Relaxed structures from a DFT study of interstitial N at the metastable form of the coincidence interface of tetragonal MoSi2(110) with O-terminated α-quartz SiO2(0001)

They can include metastable forms and reference structures, such as a clean host or a free molecule. Learned potentials proposed many of the starting structures, and made any amorphous part.

A slab (Mo47NO84Si129, net moment 3.6 μB), relaxed in r2SCAN with the first 48 atoms held:
261
Lattice="13.5521 0 0 6.7438 11.755 0 0 0 35.91" pbc="T T F"
Si 11.629 4.915 14.984
Si 16.412 6.561 15.229
Si 6.897 3.696 15.343
Si 12.889 10.057 15.307
Si 10.749 0.169 15.443
Si 2.037 1.526 15.464
O 11.441 3.391 15.498
Si 7.869 8.209 15.552
O 16.243 5.187 16.089
O 13.506 8.804 16.125
O 2.252 0.127 16.235
O 16.265 7.817 16.206
O 7.321 2.45 16.288
O 6.627 4.956 16.338
O 11.479 5.898 16.261
O 17.121 10.687 16.451
O 12.354 11.065 16.483
O 11.217 1.247 16.599
O 8.364 7.029 16.608
O 7.086 9.258 16.568
O 1.825 2.641 16.655
Si 11.406 2.902 17.094
Si 16.162 5.183 17.779
Si 13.852 8.949 17.808
Si 11.579 5.293 17.901
Si 15.999 10.393 17.863
Si 7.041 2.45 17.971
Si 7.023 5.032 18.02
Si 9.335 6.453 18.048
Si 6.999 10.368 17.986
Si 11.564 10.442 18.001
Si 2.583 2.683 18.193
Mo 13.804 3.891 18.23
Mo 16.165 7.792 18.203
Mo 9.335 11.605 18.162
Mo 18.325 11.553 18.248
Mo 4.813 3.811 18.348
Mo 9.316 3.824 18.268
Si 13.864 6.447 18.31
Mo 7.016 7.773 18.266
Mo 11.55 7.816 18.341
Mo 13.792 11.643 18.301
Si 9.194 1.23 18.445
Si 4.851 1.255 18.372
Si 4.839 6.353 18.38
Si 9.421 9.106 18.389
Si 18.327 9.046 18.489
Si 13.203 1.589 18.633
O 3.877 2.503 6.499
O 10.236 9.24 6.722
O 4.842 1.268 6.785
O 8.743 5.08 6.782
O 5.329 7.558 6.794
O 12.908 1.071 6.859
O 15.033 11.208 6.995
O 15.058 5.226 7.106
O 7.733 10.999 7.829
Si 4.48 2.304 7.988
O 8.237 6.04 7.978
O 17.541 9.392 7.97
Si 13.518 0.513 8.239
Si 9.959 9.834 8.201
O 15.643 4.261 8.256
Si 9.053 4.676 8.317
Si 5.043 8.124 8.279
O 9.096 11.274 8.268
O 16.184 9.051 8.382
Si 15.352 10.524 8.404
O 5.631 3.258 8.568
Si 14.589 5.442 8.643
O 10.537 4.715 8.894
O 6.375 8.698 8.984
O 9.103 8.718 9.005
O 11.322 10.268 8.963
O 12.274 0.007 9.145
O 14.4 1.549 9.119
O 8.246 3.498 9.055
O 13.101 5.118 9.103
O 3.599 1.775 9.21
O 14 10.099 9.201
O 4.311 7.109 9.306
O 16.294 11.525 9.268
O 15.155 6.667 9.515
Si 6.759 3.43 9.705
Si 7.729 8.614 9.85
Si 11.732 4.972 9.94
Si 2.189 1.685 9.992
Si 12.583 10.152 9.962
Si 17.695 11.651 10.051
Si 16.591 6.887 10.26
O 6.503 4.806 10.512
O 7.721 7.201 10.636
O 6.718 2.168 10.704
O 2.064 3.096 10.776
O 11.418 6.326 10.766
O 12.417 8.803 10.837
O 10.795 1.25 10.925
O 11.864 3.713 10.944
O 7.769 9.83 10.927
O 3.32 5.495 11.047
O 17.89 10.366 11.033
O 12.563 11.43 10.965
O 2.283 0.475 11.071
O 16.439 8.121 11.304
Si 7.165 5.937 11.452
Si 6.373 0.979 11.726
Si 11.92 7.546 11.7
Si 11.227 2.506 11.812
Si 2.562 4.262 11.754
Si 8.366 10.993 11.862
Si 17.18 9.345 12.06
O 8.47 5.299 12.175
O 14.732 4.819 12.388
O 7.76 0.607 12.498
O 6.013 6.393 12.491
O 9.906 3.073 12.573
O 13.175 7.024 12.582
O 10.682 8.017 12.655
O 7.103 11.535 12.723
O 5.234 1.492 12.767
O 3.616 3.66 12.815
O 9.528 10.409 12.841
O 12.351 1.989 12.866
O 16.079 10.188 12.91
O 18.322 8.713 13.036
Si 9.235 4.38 13.247
Si 14.055 5.915 13.349
Si 5.428 7.359 13.639
Si 15.215 11.386 13.56
Si 13.136 0.826 13.658
Si 4.444 2.58 13.665
Si 10.251 9.217 13.651
O 10.439 5.234 13.931
O 15.243 6.667 14.124
O 13.086 5.095 14.348
O 8.139 3.957 14.357
O 11.607 9.699 14.394
O 9.472 0.506 14.526
O 4.319 6.571 14.507
O 14.038 10.761 14.459
O 18.807 11.709 14.537
O 14.227 1.551 14.611
O 3.371 1.828 14.618
O 5.531 3.379 14.558
O 6.722 7.721 14.559
O 9.174 8.722 14.78
Mo 1.442 1.857 20.425
Si 8.218 3.176 20.434
Si 10.449 4.474 20.38
Si 14.954 4.501 20.422
Si 14.996 7.118 20.444
Si 12.707 8.431 20.435
Si 8.193 11.013 20.419
Si 12.714 10.995 20.429
Si 17.193 11.009 20.419
Si 3.674 0.538 20.473
Si 8.176 0.527 20.533
Mo 10.478 1.846 20.521
Mo 5.933 1.86 20.547
Si 3.692 3.2 20.493
Si 12.69 3.277 20.454
Si 5.946 4.45 20.457
Mo 3.68 5.802 20.538
Mo 8.197 5.799 20.471
Mo 12.717 5.815 20.49
Si 5.954 7.088 20.5
Si 10.463 7.105 20.463
Si 8.156 8.385 20.457
Si 17.176 8.395 20.545
Mo 5.941 9.705 20.541
Mo 10.43 9.722 20.549
Mo 14.97 9.705 20.54
Si 12.712 0.453 20.602
Si 4.825 1.217 22.726
Si 9.36 1.227 22.714
Si 13.863 1.233 22.747
Si 2.54 2.521 22.723
Mo 9.339 3.823 22.745
Mo 13.846 3.822 22.73
Si 7.08 5.136 22.716
Si 11.588 5.147 22.724
Si 4.793 6.429 22.73
Si 9.302 6.427 22.696
Si 13.824 6.451 22.711
Mo 11.577 7.754 22.733
Si 9.315 9.057 22.718
Si 13.844 9.064 22.719
Si 18.361 9.055 22.741
Si 11.575 10.358 22.749
Si 16.08 10.352 22.744
Si 7.078 2.52 22.766
Si 11.584 2.526 22.78
Mo 4.814 3.819 22.762
Si 16.099 5.14 22.75
Mo 7.054 7.743 22.758
Mo 16.095 7.742 22.77
Si 7.057 10.347 22.764
Mo 9.291 11.685 22.752
Mo 13.827 11.675 22.78
Mo 18.342 11.67 22.78
Si 10.455 7.112 24.915
Si 3.678 0.537 24.999
Si 12.704 0.541 25.046
Si 8.225 0.579 25.025
Mo 1.427 1.872 24.998
Mo 5.947 1.861 25.038
Si 3.683 3.176 25.028
Si 8.231 3.188 25.021
Si 5.919 4.468 25.005
Si 10.454 4.511 25.018
Si 14.964 4.493 25.02
Mo 3.678 5.781 24.991
Mo 8.185 5.794 24.99
Mo 12.707 5.815 24.976
Si 5.941 7.081 25.022
Si 14.972 7.135 25.013
Si 8.179 8.375 25.014
Si 12.73 8.426 25.041
Si 17.232 8.409 24.987
Mo 5.929 9.694 24.989
Mo 10.424 9.699 24.965
Mo 14.965 9.714 25.005
Si 8.178 11.007 25.023
Si 12.688 10.986 25.005
Mo 10.477 1.883 25.076
Si 12.711 3.207 25.07
Si 17.218 11.013 25.056
Si 13.791 1.407 27.165
Si 2.611 2.321 27.226
Si 7.023 2.686 27.209
Mo 4.749 3.78 27.22
Mo 9.37 3.926 27.191
Mo 13.883 3.913 27.22
Si 16.114 5.321 27.235
Si 9.413 6.48 27.162
Mo 7.088 7.641 27.224
Mo 11.59 7.779 27.18
Mo 16.133 7.802 27.19
Si 7.051 10.133 27.209
Mo 9.222 11.594 27.213
Mo 13.794 11.597 27.169
Si 4.797 1.164 27.294
Si 6.975 5.088 27.271
Si 11.651 5.177 27.319
Si 4.777 6.425 27.273
Si 13.89 6.472 27.274
Si 9.362 9.023 27.266
Si 18.402 8.988 27.258
Si 11.489 10.347 27.256
Si 16.075 10.403 27.263
Mo 18.388 11.632 27.27
Mo 11.498 2.554 27.459
Mo 13.81 9.11 27.646
Si 9.351 1.218 27.65
N 7.726 1.541 28.422
Si 2.515 3.804 28.937
Si 7.099 11.703 28.927
Si 8.188 5.926 29.06
Si 12.732 7.214 29.334
Si 6.265 1.058 29.361
Si 14.982 7.667 29.393
